Relaxed structures: Fm-3m Ir(100) on Fm-3m LiI(100)

5 cells of Ir(100) on 2 of LiI(100), with [031] along [001]; the film is strained by −1.5% and −1.5% in the plane and +1.2% along its normal. The learned potential PET-MAD placed the film on the substrate, for up to three pairs of terminations. DFT then relaxed up to 6 Å on each side of the interface, with the rest of the substrate held and the rest of the film rigid, and the same atoms of each slab alone.

The interface (I14Ir35Li14), relaxed in r2SCAN+rVV10:
63
Lattice="4.2215 4.2215 0 -4.2215 4.2215 0 0 0 46.08" pbc="T T F"
I -2.106 2.107 7.092
I -2.106 6.328 7.092
Li -4.216 4.223 7.358
Li 0.005 4.223 7.358
Li -2.097 2.118 10.02
Li -2.097 6.339 10.02
I -4.218 4.219 10.152
I 0.003 4.219 10.152
Li 0 0 13.07
I -2.111 2.111 13.07
I 2.111 2.111 13.07
Li 0 4.221 13.07
I 0 0 16.055
Li -2.111 2.111 16.055
Li 2.111 2.111 16.055
I 0 4.221 16.055
Li 0 0 19.04
I -2.111 2.111 19.04
I 2.111 2.111 19.04
Li 0 4.221 19.04
Li -2.101 2.117 21.907
Li 2.114 2.113 21.907
I 0.003 0.003 22
I 0.007 4.228 22.035
I -2.107 2.116 24.982
Li 4.202 4.219 24.982
I -2.11 6.328 24.982
Li 0.012 4.221 25.403
Ir 0.828 2.517 27.501
Ir -1.685 3.407 27.502
Ir 1.718 5.03 27.502
Ir -0.796 5.92 27.503
Ir -4.205 4.218 27.593
Ir -0.818 1.701 29.401
Ir 2.533 3.385 29.401
Ir 0.016 4.218 29.371
Ir -2.501 5.053 29.401
Ir 0.85 6.735 29.401
Ir 0.86 2.533 31.343
Ir -1.669 3.374 31.343
Ir -4.205 4.219 31.329
Ir 1.702 5.063 31.344
Ir -0.828 5.904 31.344
Ir -0.828 1.686 33.287
Ir 2.549 3.375 33.287
Ir 0.016 4.219 33.287
Ir -2.517 5.063 33.287
Ir 0.86 6.752 33.287
Ir 0.861 2.528 35.237
Ir -1.672 3.373 35.237
Ir -4.205 4.217 35.237
Ir 1.705 5.061 35.237
Ir -0.828 5.906 35.237
Ir -0.827 1.683 37.182
Ir 2.55 3.371 37.182
Ir 0.017 4.215 37.182
Ir -2.515 5.06 37.182
Ir 0.862 6.748 37.182
Ir 0.864 2.525 39.038
Ir -1.669 3.37 39.038
Ir -4.202 4.214 39.038
Ir 1.708 5.058 39.038
Ir -0.825 5.903 39.038

The strained slab of Fm-3m Ir(100) alone (Ir35), relaxed in r2SCAN+rVV10:
35
Lattice="4.2215 4.2215 0 -4.2215 4.2215 0 0 0 25.6" pbc="T T F"
Ir -0.824 5.907 7.05
Ir 0.865 2.53 7.05
Ir -1.668 3.374 7.05
Ir -4.201 4.218 7.05
Ir 1.71 5.063 7.05
Ir -0.826 1.687 8.905
Ir 2.551 3.376 8.906
Ir 0.019 4.22 8.906
Ir -2.514 5.064 8.905
Ir 0.863 6.753 8.906
Ir 0.862 2.533 10.851
Ir -1.671 3.377 10.852
Ir -4.204 4.222 10.852
Ir 1.706 5.066 10.852
Ir -0.827 5.91 10.852
Ir -0.827 1.691 12.8
Ir 2.55 3.38 12.8
Ir 0.017 4.224 12.8
Ir -2.516 5.068 12.8
Ir 0.861 6.757 12.8
Ir 0.862 2.533 14.75
Ir -1.671 3.378 14.75
Ir -4.204 4.222 14.75
Ir 1.706 5.066 14.75
Ir -0.827 5.91 14.75
Ir -0.826 1.687 16.694
Ir 2.551 3.376 16.694
Ir 0.018 4.22 16.694
Ir -2.514 5.065 16.694
Ir 0.863 6.753 16.694
Ir 0.865 2.53 18.55
Ir -1.668 3.375 18.55
Ir -4.201 4.219 18.55
Ir 1.709 5.063 18.55
Ir -0.824 5.907 18.55
